Relaxed structures from a DFT study of these cases:
- H2 adsorbed on a full inhibitor layer of trimethoxy(propyl)silane (bound by Si(nPr)(OMe)3 → SiC6H15O3* + ½ H2; 1.9 per nm²) on bare Ru(0001)
- the reaction C6H15O3Si* + H2 → Si(nPr)(OMe)3 + H* at a full inhibitor layer of trimethoxy(propyl)silane (bound by Si(nPr)(OMe)3 → SiC6H15O3* + ½ H2; 1.9 per nm²) on bare Ru(0001)

They can include metastable forms and reference structures, such as a clean host or a free molecule. Learned potentials proposed many of the starting structures, and made any amorphous part.

A slab (C18H45O9Ru100Si3), relaxed in r2SCAN+rVV10 with the first 50 atoms held:
175
Lattice="13.485 0 0 -6.7425 11.6784 0 0 0 27.5" pbc="T T F"
Ru 0 1.557 6
Ru 2.697 1.557 6
Ru 5.394 1.557 6
Ru 8.091 1.557 6
Ru 10.788 1.557 6
Ru -1.349 3.893 6
Ru 1.348 3.893 6
Ru 4.045 3.893 6
Ru 6.742 3.893 6
Ru 9.439 3.893 6
Ru -2.697 6.229 6
Ru 0 6.229 6
Ru 2.697 6.229 6
Ru 5.394 6.229 6
Ru 8.091 6.229 6
Ru -4.046 8.564 6
Ru -1.349 8.564 6
Ru 1.348 8.564 6
Ru 4.045 8.564 6
Ru 6.742 8.564 6
Ru -5.394 10.9 6
Ru -2.697 10.9 6
Ru 0 10.9 6
Ru 2.697 10.9 6
Ru 5.394 10.9 6
Ru 1.348 0.779 8.126
Ru 4.045 0.779 8.126
Ru 6.742 0.779 8.126
Ru 9.439 0.779 8.126
Ru 12.136 0.779 8.126
Ru 0 3.114 8.126
Ru 2.697 3.114 8.126
Ru 5.394 3.114 8.126
Ru 8.091 3.114 8.126
Ru 10.788 3.114 8.126
Ru -1.349 5.45 8.126
Ru 1.348 5.45 8.126
Ru 4.045 5.45 8.126
Ru 6.742 5.45 8.126
Ru 9.439 5.45 8.126
Ru -2.697 7.786 8.126
Ru 0 7.786 8.126
Ru 2.697 7.786 8.126
Ru 5.394 7.786 8.126
Ru 8.091 7.786 8.126
Ru -4.046 10.121 8.126
Ru -1.349 10.121 8.126
Ru 1.348 10.121 8.126
Ru 4.045 10.121 8.126
Ru 6.742 10.121 8.126
Ru -0.001 1.553 10.249
Ru 2.691 1.558 10.246
Ru 5.4 1.554 10.249
Ru -1.346 3.893 10.25
Ru 4.043 3.894 10.249
Ru -2.695 6.225 10.242
Ru 5.39 6.228 10.241
Ru -1.348 8.571 10.245
Ru -2.694 10.9 10.25
Ru 5.391 10.906 10.25
Ru 8.089 1.554 10.256
Ru 10.789 1.558 10.253
Ru 1.346 3.898 10.263
Ru 6.74 3.891 10.259
Ru 9.441 3.897 10.252
Ru -0.001 6.224 10.254
Ru 2.696 6.228 10.258
Ru 8.09 6.24 10.257
Ru -4.056 8.567 10.269
Ru 1.346 8.56 10.256
Ru 4.043 8.564 10.251
Ru 6.75 8.563 10.257
Ru -5.391 10.895 10.268
Ru 0.003 10.907 10.254
Ru 2.691 10.9 10.264
Ru 1.354 0.792 12.28
Ru 4.016 0.799 12.277
Ru 9.47 0.799 12.345
Ru 12.135 0.779 12.269
Ru -0.004 3.084 12.337
Ru 2.723 3.094 12.281
Ru 5.361 3.127 12.307
Ru 8.106 3.144 12.286
Ru 10.768 3.12 12.278
Ru 4.057 5.448 12.291
Ru 6.733 5.421 12.3
Ru 9.424 5.422 12.285
Ru 1.379 5.464 12.347
Ru -2.685 7.792 12.285
Ru -0.004 7.801 12.275
Ru 2.726 7.785 12.285
Ru 5.348 7.781 12.284
Ru -4.018 10.137 12.348
Ru -1.347 10.107 12.272
Ru 1.346 10.086 12.343
Ru 4.053 10.111 12.274
Ru 6.702 10.137 12.34
Ru 6.721 0.805 12.355
Ru -1.379 5.466 12.353
Ru 8.074 7.754 12.373
H -2.465 7.593 14.436
C 6.495 0.781 14.523
H 5.363 2.653 14.525
C -1.537 5.624 14.519
H 6.717 5.778 14.505
O 9.455 0.754 14.621
O -0.072 3.131 14.614
H 5.813 7.278 14.63
C 7.969 7.552 14.56
O -4.108 10.072 14.646
O 1.341 10.133 14.606
O 6.698 10.152 14.619
H -1.006 11.673 14.642
O 1.318 5.482 14.655
H -0.725 7.631 14.661
H 3.375 0.312 14.791
H -2.456 5.086 14.796
H 4.754 10.768 14.768
H 0.422 1.165 14.914
H 7.798 3.268 14.853
H 8.873 7.008 14.87
H 2.908 8.808 14.873
H 3.181 6.25 15.006
C 6.727 6.777 15.001
C -1.628 7.078 14.972
Si 8.038 0.042 15.117
H 11.34 1.421 15.06
H 1.78 2.296 15.082
H 10.075 2.661 15.134
Si -0.085 4.727 15.123
Si 8.008 9.268 15.145
C 6.026 2.069 15.205
C 0.718 2.146 15.301
H 3.054 4.502 15.263
H 1.294 8.195 15.285
C 1.951 9.065 15.342
C 10.312 1.619 15.373
C 2.542 5.458 15.407
C 5.499 10.273 15.398
C -3.503 11.109 15.43
C 7.136 2.987 15.687
H 5.125 9.289 15.688
H -2.528 10.761 15.778
H 5.367 1.826 16.054
H 6.729 3.913 16.094
H 5.703 10.868 16.29
H -4.137 11.366 16.281
H 10.183 1.428 16.44
H 0.541 2.205 16.376
H 2.107 9.365 16.38
H 7.744 2.513 16.464
H 2.325 5.624 16.463
C 6.569 6.529 16.502
C -1.861 7.315 16.463
H 5.691 5.907 16.701
H -2.009 8.379 16.667
O 0.099 4.636 16.765
H -2.749 6.778 16.806
O 7.881 9.553 16.769
O 1.508 11.665 16.757
H 7.445 6.014 16.905
H 6.448 7.468 17.046
H -1.008 6.968 17.052
H -1.934 4.425 17.202
H -0.003 10.33 17.307
H 6.386 0.37 17.597
C -0.947 4.167 17.6
H 8.88 7.916 17.581
C 0.434 11.291 17.605
H -0.896 3.079 17.717
C -4.807 8.971 17.78
H -3.85 9.496 17.875
H -0.839 4.626 18.584
H 0.819 11.195 18.621
H 8.143 9.051 18.728

A slab (C18H47O9Ru100Si3), relaxed in r2SCAN+rVV10 with the first 50 atoms held:
177
Lattice="13.485 0 0 -6.7425 11.6784 0 0 0 27.5" pbc="T T F"
Ru 0 1.557 6
Ru 2.697 1.557 6
Ru 5.394 1.557 6
Ru 8.091 1.557 6
Ru 10.788 1.557 6
Ru -1.349 3.893 6
Ru 1.348 3.893 6
Ru 4.045 3.893 6
Ru 6.742 3.893 6
Ru 9.439 3.893 6
Ru -2.697 6.229 6
Ru 0 6.229 6
Ru 2.697 6.229 6
Ru 5.394 6.229 6
Ru 8.091 6.229 6
Ru -4.046 8.564 6
Ru -1.349 8.564 6
Ru 1.348 8.564 6
Ru 4.045 8.564 6
Ru 6.742 8.564 6
Ru -5.394 10.9 6
Ru -2.697 10.9 6
Ru 0 10.9 6
Ru 2.697 10.9 6
Ru 5.394 10.9 6
Ru 1.348 0.779 8.126
Ru 4.045 0.779 8.126
Ru 6.742 0.779 8.126
Ru 9.439 0.779 8.126
Ru 12.136 0.779 8.126
Ru 0 3.114 8.126
Ru 2.697 3.114 8.126
Ru 5.394 3.114 8.126
Ru 8.091 3.114 8.126
Ru 10.788 3.114 8.126
Ru -1.349 5.45 8.126
Ru 1.348 5.45 8.126
Ru 4.045 5.45 8.126
Ru 6.742 5.45 8.126
Ru 9.439 5.45 8.126
Ru -2.697 7.786 8.126
Ru 0 7.786 8.126
Ru 2.697 7.786 8.126
Ru 5.394 7.786 8.126
Ru 8.091 7.786 8.126
Ru -4.046 10.121 8.126
Ru -1.349 10.121 8.126
Ru 1.348 10.121 8.126
Ru 4.045 10.121 8.126
Ru 6.742 10.121 8.126
Ru 0.002 1.554 10.248
Ru 2.697 1.559 10.249
Ru -1.342 3.894 10.249
Ru -2.696 6.222 10.243
Ru 5.391 6.229 10.241
Ru -1.342 8.551 10.232
Ru 4.048 8.563 10.25
Ru -2.707 10.907 10.238
Ru 5.392 10.906 10.249
Ru 5.401 1.546 10.252
Ru 8.087 1.554 10.261
Ru 10.792 1.559 10.25
Ru 1.347 3.897 10.264
Ru 4.045 3.896 10.252
Ru 6.743 3.894 10.256
Ru 9.443 3.897 10.25
Ru 0.005 6.226 10.258
Ru 2.699 6.227 10.258
Ru 8.089 6.24 10.254
Ru -4.047 8.572 10.264
Ru 1.343 8.565 10.256
Ru 6.75 8.562 10.256
Ru -5.392 10.893 10.272
Ru 0.008 10.913 10.258
Ru 2.692 10.9 10.269
Ru 1.356 0.792 12.278
Ru 4.015 0.807 12.283
Ru 9.482 0.804 12.342
Ru 12.141 0.778 12.267
Ru 0.001 3.084 12.336
Ru 2.727 3.092 12.281
Ru 5.366 3.129 12.309
Ru 8.114 3.146 12.284
Ru 10.773 3.123 12.273
Ru 6.735 5.426 12.295
Ru 9.426 5.429 12.281
Ru 1.381 5.465 12.347
Ru 4.058 5.45 12.291
Ru -2.696 7.763 12.276
Ru 0.018 7.78 12.276
Ru 2.723 7.789 12.287
Ru 5.351 7.78 12.285
Ru -4.043 10.148 12.34
Ru -1.335 10.096 12.331
Ru 1.37 10.102 12.341
Ru 4.056 10.109 12.273
Ru 6.704 10.137 12.339
Ru 6.732 0.827 12.372
Ru -1.379 5.46 12.351
Ru 8.079 7.757 12.374
H -0.923 9.642 13.913
H -1.668 10.202 13.987
H -2.479 7.561 14.404
H 5.583 2.891 14.521
C -1.557 5.588 14.519
H 6.699 5.801 14.507
O 9.52 0.8 14.61
C 6.583 0.941 14.556
O -0.06 3.123 14.617
H 5.796 7.302 14.604
C 7.956 7.568 14.563
O 1.373 10.216 14.633
O 6.674 10.154 14.623
H 5.763 0.239 14.729
O 1.304 5.489 14.658
H -0.744 7.578 14.708
O -4.131 10.104 14.678
H 4.707 10.702 14.746
H 3.32 0.359 14.785
H 8.069 3.352 14.761
H -2.469 5.036 14.791
H 0.488 1.171 14.904
H 8.852 7.016 14.881
H 2.863 8.808 14.888
H 11.453 1.339 15.016
H 3.135 6.321 15.022
C 6.704 6.803 14.995
C -1.666 7.037 14.974
Si 8.095 0.128 15.134
H 1.817 2.337 15.069
H 10.28 2.665 15.078
Si -0.09 4.718 15.124
C 6.228 2.283 15.201
Si 7.988 9.281 15.158
C 10.444 1.612 15.334
C 0.76 2.157 15.294
H 3.069 4.568 15.269
C 2.524 5.505 15.416
H 1.234 8.305 15.38
C 1.943 9.136 15.384
C 5.466 10.248 15.391
C -3.614 11.193 15.457
C 7.41 3.138 15.62
H 5.124 9.258 15.7
H -2.675 10.883 15.925
H 7.084 4.099 16.014
H 5.581 2.114 16.076
H -4.327 11.49 16.229
H 5.641 10.87 16.271
H 10.315 1.451 16.407
H 0.588 2.206 16.371
H 8.009 2.641 16.39
H 2.155 9.457 16.406
H 2.295 5.657 16.472
C 6.516 6.575 16.496
C -1.968 7.267 16.453
H 5.656 5.925 16.684
H -2.874 6.731 16.749
H -2.124 8.331 16.656
O 8.329 0.079 16.772
O 0.093 4.634 16.768
O 7.838 9.558 16.78
H 7.398 6.098 16.932
H 6.352 7.517 17.023
H -1.145 6.915 17.079
H -1.934 4.384 17.207
H 0.05 10.469 17.363
H 6.479 0.523 17.614
C -0.942 4.136 17.598
H 8.848 7.946 17.626
C 0.51 11.428 17.636
H -0.875 3.047 17.699
C -4.848 9.003 17.804
H -3.896 9.537 17.892
H -0.838 4.582 18.589
H 8.098 9.097 18.749
H 0.9 11.347 18.651

A slab (C18H47O9Ru100Si3), relaxed in r2SCAN+rVV10 with the first 50 atoms held:
177
Lattice="13.485 0 0 -6.7425 11.6784 0 0 0 27.5" pbc="T T F"
Ru 0 1.557 6
Ru 2.697 1.557 6
Ru 5.394 1.557 6
Ru 8.091 1.557 6
Ru 10.788 1.557 6
Ru -1.349 3.893 6
Ru 1.348 3.893 6
Ru 4.045 3.893 6
Ru 6.742 3.893 6
Ru 9.439 3.893 6
Ru -2.697 6.229 6
Ru 0 6.229 6
Ru 2.697 6.229 6
Ru 5.394 6.229 6
Ru 8.091 6.229 6
Ru -4.046 8.564 6
Ru -1.349 8.564 6
Ru 1.348 8.564 6
Ru 4.045 8.564 6
Ru 6.742 8.564 6
Ru -5.394 10.9 6
Ru -2.697 10.9 6
Ru 0 10.9 6
Ru 2.697 10.9 6
Ru 5.394 10.9 6
Ru 1.348 0.779 8.126
Ru 4.045 0.779 8.126
Ru 6.742 0.779 8.126
Ru 9.439 0.779 8.126
Ru 12.136 0.779 8.126
Ru 0 3.114 8.126
Ru 2.697 3.114 8.126
Ru 5.394 3.114 8.126
Ru 8.091 3.114 8.126
Ru 10.788 3.114 8.126
Ru -1.349 5.45 8.126
Ru 1.348 5.45 8.126
Ru 4.045 5.45 8.126
Ru 6.742 5.45 8.126
Ru 9.439 5.45 8.126
Ru -2.697 7.786 8.126
Ru 0 7.786 8.126
Ru 2.697 7.786 8.126
Ru 5.394 7.786 8.126
Ru 8.091 7.786 8.126
Ru -4.046 10.121 8.126
Ru -1.349 10.121 8.126
Ru 1.348 10.121 8.126
Ru 4.045 10.121 8.126
Ru 6.742 10.121 8.126
Ru 0.001 1.554 10.248
Ru 2.694 1.562 10.248
Ru 5.4 1.552 10.248
Ru 9.443 3.898 10.25
Ru -2.694 6.225 10.245
Ru 5.389 6.23 10.24
Ru 8.088 6.241 10.25
Ru -1.341 8.544 10.221
Ru 1.349 8.568 10.249
Ru 4.046 8.566 10.25
Ru -2.696 10.9 10.245
Ru 0.009 10.909 10.246
Ru 8.087 1.557 10.263
Ru 10.791 1.562 10.254
Ru -1.341 3.899 10.253
Ru 1.348 3.896 10.262
Ru 4.044 3.898 10.254
Ru 6.742 3.893 10.257
Ru 0.006 6.224 10.258
Ru 2.698 6.23 10.255
Ru -4.052 8.571 10.252
Ru 6.747 8.566 10.254
Ru -5.397 10.897 10.27
Ru 2.694 10.903 10.268
Ru 5.39 10.906 10.252
Ru 1.356 0.794 12.278
Ru 4.013 0.8 12.28
Ru 9.479 0.803 12.345
Ru 12.137 0.777 12.268
Ru 0.006 3.08 12.339
Ru 2.725 3.095 12.283
Ru 5.365 3.132 12.309
Ru 8.118 3.149 12.287
Ru 10.776 3.121 12.274
Ru 6.734 5.427 12.289
Ru 9.428 5.441 12.277
Ru 1.376 5.47 12.345
Ru 4.053 5.454 12.289
Ru -2.713 7.755 12.295
Ru 0.033 7.772 12.293
Ru 2.71 7.792 12.284
Ru 5.348 7.787 12.288
Ru -4.045 10.145 12.335
Ru 1.359 10.11 12.343
Ru 4.053 10.107 12.278
Ru 6.701 10.141 12.346
Ru -1.363 10.16 12.311
Ru 6.73 0.829 12.367
Ru -1.373 5.468 12.366
Ru 8.072 7.755 12.359
H -1.305 8.663 13.254
H -1.606 10.512 13.854
C 6.583 1.006 14.547
H 5.612 2.971 14.501
C -1.618 5.443 14.545
H 6.551 5.844 14.483
H -2.686 7.347 14.53
C 7.908 7.538 14.528
O 9.519 0.752 14.615
O -0.028 3.095 14.612
O 1.308 5.466 14.645
H 5.731 7.395 14.578
O -4.087 10.057 14.63
O 1.302 10.221 14.612
H 5.751 0.317 14.708
H 8.105 3.398 14.742
H -2.397 4.674 14.663
O 6.743 10.166 14.653
H 3.292 0.339 14.767
H 4.814 10.794 14.845
H 0.53 1.143 14.875
H 8.761 6.929 14.85
H 1.827 8.263 14.871
H 11.433 1.373 14.987
H 3.161 6.262 14.98
C 6.616 6.848 14.965
H -0.268 7.875 15.003
Si 8.059 0.135 15.123
H 1.834 2.318 15.144
Si -0.081 4.69 15.126
Si 8.038 9.241 15.133
C 6.25 2.355 15.182
H 10.199 2.628 15.173
C -2.081 6.733 15.235
C 0.769 2.122 15.303
H 3.048 4.524 15.301
C 2.029 9.224 15.348
H 3.1 9.419 15.299
C 10.424 1.573 15.355
C 2.527 5.48 15.405
C -3.562 11.141 15.416
C 5.59 10.356 15.478
C 7.441 3.197 15.599
C -0.985 7.627 15.79
H -2.581 10.851 15.799
H 5.237 9.402 15.877
H 7.128 4.165 15.988
H -2.789 6.483 16.039
H 5.598 2.199 16.056
H -1.398 8.572 16.154
H -4.237 11.375 16.242
H 5.833 11.027 16.304
H 10.341 1.341 16.419
H 0.536 2.141 16.371
H 8.03 2.693 16.373
H 1.692 9.209 16.387
H 2.3 5.684 16.453
C 6.425 6.632 16.468
H -0.441 7.143 16.606
H 5.546 6.008 16.662
O 8.284 0.07 16.76
O 0.128 4.605 16.765
O 7.984 9.446 16.773
H 7.295 6.131 16.901
H 6.297 7.579 16.996
H -1.327 3.221 17.341
H -4.351 7.789 17.309
H -0.001 10.496 17.402
H -1.779 4.926 17.538
H 6.422 0.559 17.552
C -0.947 4.216 17.603
C -4.58 8.808 17.64
C 0.455 11.468 17.627
H -3.642 9.372 17.695
H -0.586 4.189 18.632
H -5.018 8.759 18.638
H 0.831 11.446 18.65

A slab (C18H45O9Ru100Si3), relaxed in r2SCAN+rVV10 with the first 50 atoms held:
175
Lattice="13.485 0 0 -6.7425 11.6784 0 0 0 27.5" pbc="T T F"
Ru 0 1.557 6
Ru 2.697 1.557 6
Ru 5.394 1.557 6
Ru 8.091 1.557 6
Ru 10.788 1.557 6
Ru -1.349 3.893 6
Ru 1.348 3.893 6
Ru 4.045 3.893 6
Ru 6.742 3.893 6
Ru 9.439 3.893 6
Ru -2.697 6.229 6
Ru 0 6.229 6
Ru 2.697 6.229 6
Ru 5.394 6.229 6
Ru 8.091 6.229 6
Ru -4.046 8.564 6
Ru -1.349 8.564 6
Ru 1.348 8.564 6
Ru 4.045 8.564 6
Ru 6.742 8.564 6
Ru -5.394 10.9 6
Ru -2.697 10.9 6
Ru 0 10.9 6
Ru 2.697 10.9 6
Ru 5.394 10.9 6
Ru 1.348 0.779 8.126
Ru 4.045 0.779 8.126
Ru 6.742 0.779 8.126
Ru 9.439 0.779 8.126
Ru 12.136 0.779 8.126
Ru 0 3.114 8.126
Ru 2.697 3.114 8.126
Ru 5.394 3.114 8.126
Ru 8.091 3.114 8.126
Ru 10.788 3.114 8.126
Ru -1.349 5.45 8.126
Ru 1.348 5.45 8.126
Ru 4.045 5.45 8.126
Ru 6.742 5.45 8.126
Ru 9.439 5.45 8.126
Ru -2.697 7.786 8.126
Ru 0 7.786 8.126
Ru 2.697 7.786 8.126
Ru 5.394 7.786 8.126
Ru 8.091 7.786 8.126
Ru -4.046 10.121 8.126
Ru -1.349 10.121 8.126
Ru 1.348 10.121 8.126
Ru 4.045 10.121 8.126
Ru 6.742 10.121 8.126
Ru 2.692 1.556 10.247
Ru 5.398 1.551 10.25
Ru -1.345 3.893 10.25
Ru 6.742 3.894 10.25
Ru -2.693 6.226 10.241
Ru 5.389 6.229 10.243
Ru -1.348 8.57 10.243
Ru 4.04 8.567 10.247
Ru -2.694 10.902 10.249
Ru 0.002 10.903 10.249
Ru -0.001 1.552 10.252
Ru 8.087 1.553 10.253
Ru 10.789 1.556 10.257
Ru 1.346 3.897 10.264
Ru 4.041 3.896 10.255
Ru 9.441 3.894 10.253
Ru 0 6.225 10.255
Ru 2.697 6.228 10.259
Ru 8.089 6.24 10.252
Ru -4.059 8.566 10.267
Ru 1.347 8.562 10.259
Ru 6.745 8.564 10.255
Ru -5.392 10.898 10.268
Ru 2.691 10.902 10.268
Ru 5.39 10.905 10.252
Ru 1.357 0.791 12.287
Ru 4.016 0.798 12.284
Ru 12.137 0.772 12.274
Ru -0.001 3.083 12.337
Ru 2.721 3.093 12.283
Ru 5.361 3.129 12.304
Ru 8.12 3.146 12.275
Ru 10.775 3.117 12.279
Ru 6.737 5.436 12.301
Ru 9.43 5.42 12.278
Ru 1.376 5.467 12.346
Ru 4.057 5.455 12.293
Ru -2.678 7.798 12.277
Ru -0.001 7.805 12.279
Ru 2.722 7.792 12.287
Ru 5.348 7.781 12.283
Ru -4.016 10.128 12.346
Ru -1.349 10.115 12.272
Ru 1.341 10.098 12.344
Ru 4.051 10.105 12.278
Ru 6.708 10.131 12.343
Ru 6.712 0.805 12.355
Ru 9.47 0.804 12.351
Ru -1.38 5.467 12.355
Ru 8.062 7.74 12.363
H 5.611 2.972 14.385
H 6.888 5.601 14.412
H -2.386 7.63 14.431
C 6.555 1.011 14.518
C -1.549 5.617 14.525
C 8.11 7.433 14.541
O -0.054 3.116 14.617
O 1.293 5.478 14.643
O -4.078 9.957 14.585
O 6.766 10.06 14.592
O 1.275 10.206 14.631
O 9.46 0.782 14.667
H 7.337 3.033 14.737
H 9.137 7.076 14.698
H -0.667 7.587 14.729
H 5.648 0.465 14.796
H 0.661 1.208 14.833
H -2.475 5.093 14.803
H 5.282 7.507 14.829
H 2.779 8.803 14.816
H 11.126 1.931 14.979
C 6.424 2.461 14.971
C -1.602 7.069 14.997
H 3.489 0.093 15.103
Si 8.008 0.118 15.132
H 1.868 2.473 15.132
Si -0.097 4.714 15.121
C 7.131 6.421 15.14
H 3.034 6.458 15.054
Si 8.053 9.149 15.123
H 4.77 9.935 15.097
H 5.459 11.564 15.064
H 3.137 4.697 15.197
H -2.161 10.364 15.172
C 0.821 2.191 15.288
H 9.598 2.755 15.329
C 10.132 1.804 15.416
C 2.506 5.569 15.401
C 1.91 9.159 15.381
C 5.652 10.529 15.353
C -3.176 10.716 15.386
H 1.201 8.336 15.489
C 5.815 6.988 15.641
H 7.621 5.865 15.955
H 5.158 6.194 16.001
H 0.589 2.161 16.354
C 6.045 2.684 16.435
H 2.225 9.528 16.359
H 5.874 10.457 16.419
H -3.414 10.587 16.444
H 10.201 1.499 16.463
H 2.273 5.637 16.465
C -1.898 7.29 16.481
H 5.967 7.701 16.458
H 5.901 3.749 16.639
H 5.109 2.168 16.671
H -2.011 8.355 16.702
O 7.996 9.42 16.749
O 8.177 0.055 16.778
O 0.094 4.623 16.763
H -2.826 6.787 16.766
H 6.821 2.309 17.106
H -1.093 6.895 17.105
H -1.907 4.533 17.346
H -0.579 11.631 17.319
H 8.418 7.48 17.381
H -1.006 3.009 17.488
H 0.345 10.13 17.538
C -0.931 4.098 17.589
C 0.398 11.223 17.6
C 8.333 8.5 17.768
H -4.199 8.777 18.228
H 7.556 8.52 18.536
H -0.692 4.335 18.626
H 0.609 11.504 18.633

A slab (C12H31O6Ru100Si2), relaxed in r2SCAN+rVV10 with the first 50 atoms held:
151
Lattice="13.485 0 0 -6.7425 11.6784 0 0 0 27.5" pbc="T T F"
Ru 0 1.557 6
Ru 2.697 1.557 6
Ru 5.394 1.557 6
Ru 8.091 1.557 6
Ru 10.788 1.557 6
Ru -1.349 3.893 6
Ru 1.348 3.893 6
Ru 4.045 3.893 6
Ru 6.742 3.893 6
Ru 9.439 3.893 6
Ru -2.697 6.229 6
Ru 0 6.229 6
Ru 2.697 6.229 6
Ru 5.394 6.229 6
Ru 8.091 6.229 6
Ru -4.046 8.564 6
Ru -1.349 8.564 6
Ru 1.348 8.564 6
Ru 4.045 8.564 6
Ru 6.742 8.564 6
Ru -5.394 10.9 6
Ru -2.697 10.9 6
Ru 0 10.9 6
Ru 2.697 10.9 6
Ru 5.394 10.9 6
Ru 1.348 0.779 8.126
Ru 4.045 0.779 8.126
Ru 6.742 0.779 8.126
Ru 9.439 0.779 8.126
Ru 12.136 0.779 8.126
Ru 0 3.114 8.126
Ru 2.697 3.114 8.126
Ru 5.394 3.114 8.126
Ru 8.091 3.114 8.126
Ru 10.788 3.114 8.126
Ru -1.349 5.45 8.126
Ru 1.348 5.45 8.126
Ru 4.045 5.45 8.126
Ru 6.742 5.45 8.126
Ru 9.439 5.45 8.126
Ru -2.697 7.786 8.126
Ru 0 7.786 8.126
Ru 2.697 7.786 8.126
Ru 5.394 7.786 8.126
Ru 8.091 7.786 8.126
Ru -4.046 10.121 8.126
Ru -1.349 10.121 8.126
Ru 1.348 10.121 8.126
Ru 4.045 10.121 8.126
Ru 6.742 10.121 8.126
Ru -0.001 1.552 10.25
Ru 2.693 1.557 10.248
Ru 8.089 1.557 10.244
Ru 4.044 3.892 10.248
Ru -2.694 6.223 10.243
Ru 5.391 6.228 10.249
Ru -1.344 8.573 10.244
Ru -2.694 10.898 10.25
Ru -0.001 10.901 10.249
Ru 2.696 10.899 10.248
Ru 5.394 1.557 10.257
Ru 10.785 1.558 10.251
Ru -1.345 3.892 10.25
Ru 1.341 3.899 10.264
Ru 6.743 3.893 10.255
Ru 9.439 3.891 10.253
Ru 0 6.224 10.253
Ru 2.697 6.229 10.253
Ru 8.089 6.236 10.255
Ru -4.055 8.569 10.269
Ru 1.348 8.564 10.253
Ru 4.041 8.566 10.252
Ru 6.744 8.564 10.256
Ru -5.391 10.899 10.27
Ru 5.39 10.903 10.256
Ru 1.346 0.789 12.281
Ru 4.057 0.78 12.313
Ru 6.756 0.771 12.302
Ru 9.437 0.783 12.304
Ru 12.106 0.777 12.282
Ru -0.008 3.081 12.335
Ru 2.717 3.105 12.301
Ru 5.403 3.119 12.327
Ru 8.102 3.098 12.301
Ru 10.758 3.087 12.293
Ru 6.735 5.424 12.31
Ru 9.428 5.417 12.278
Ru -1.379 5.462 12.342
Ru 1.375 5.473 12.34
Ru 4.06 5.454 12.29
Ru -2.676 7.789 12.278
Ru 0.02 7.828 12.286
Ru 2.711 7.811 12.295
Ru 5.353 7.776 12.285
Ru -4.019 10.132 12.344
Ru -1.307 10.14 12.289
Ru 1.349 10.119 12.309
Ru 4.013 10.125 12.294
Ru 6.713 10.133 12.339
Ru 8.065 7.746 12.357
H 4.048 2.339 13.406
H 6.904 5.645 14.435
H -2.359 7.647 14.359
C -1.552 5.613 14.504
C 8.111 7.486 14.532
O -0.051 3.13 14.597
O 1.299 5.465 14.586
O -4.056 10.001 14.576
O 6.774 10.11 14.573
H 9.132 7.12 14.698
H 0.707 1.235 14.788
H -2.473 5.084 14.787
H -0.654 7.578 14.76
H 5.265 7.562 14.754
H 3.29 5.196 15.036
C -1.61 7.067 14.963
H 5.446 11.607 15.037
H 3.326 0.229 15.071
Si -0.091 4.726 15.106
C 7.12 6.491 15.139
H 2.691 6.87 15.135
Si 8.066 9.206 15.117
H 4.777 9.967 15.097
H -2.186 10.632 15.145
H 1.862 2.527 15.191
C 0.819 2.208 15.279
C 5.654 10.576 15.336
C 2.453 5.826 15.355
C -3.229 10.871 15.364
C 5.793 7.073 15.589
H 7.589 5.965 15.984
H 5.132 6.291 15.969
H 0.531 2.132 16.328
H 2.247 5.688 16.416
C -2.001 7.29 16.423
H 5.926 7.819 16.379
H 5.888 10.521 16.399
H -3.45 10.729 16.423
H -2.135 8.354 16.633
O 0.128 4.665 16.738
H -2.937 6.774 16.653
O 7.999 9.482 16.736
H -1.229 6.906 17.093
H -1.883 4.395 17.241
H 8.368 7.547 17.42
C -0.877 4.195 17.623
H -0.777 3.118 17.785
C 8.334 8.581 17.775
H -4.174 8.835 18.196
H -0.76 4.704 18.581
H 7.582 8.658 18.562

A molecule (C6H16O3Si), relaxed in r2SCAN+rVV10:
26
C6H16O3Si
Si 0.416 -0.516 -0.348
C -1.974 1.817 0.204
C -1.66 1.272 -1.185
C -1.215 -0.196 -1.173
H -2.289 2.861 0.16
H -2.781 1.247 0.67
H -1.106 1.756 0.866
H -2.546 1.379 -1.818
H -0.881 1.882 -1.652
H -1.988 -0.819 -0.708
C -0.543 -1.207 2.064
O 0.361 -0.435 1.292
H -0.565 -2.251 1.733
H -1.556 -0.799 2.005
H -0.216 -1.178 3.103
C 2.107 -2.583 -0.439
O 0.876 -2.001 -0.843
H 2.953 -2.036 -0.863
H 2.206 -2.592 0.651
H 2.131 -3.61 -0.803
C 1.885 1.764 -0.111
O 1.568 0.554 -0.778
H 1.848 1.64 0.974
H 2.894 2.058 -0.402
H 1.193 2.56 -0.4
H -1.117 -0.568 -2.199
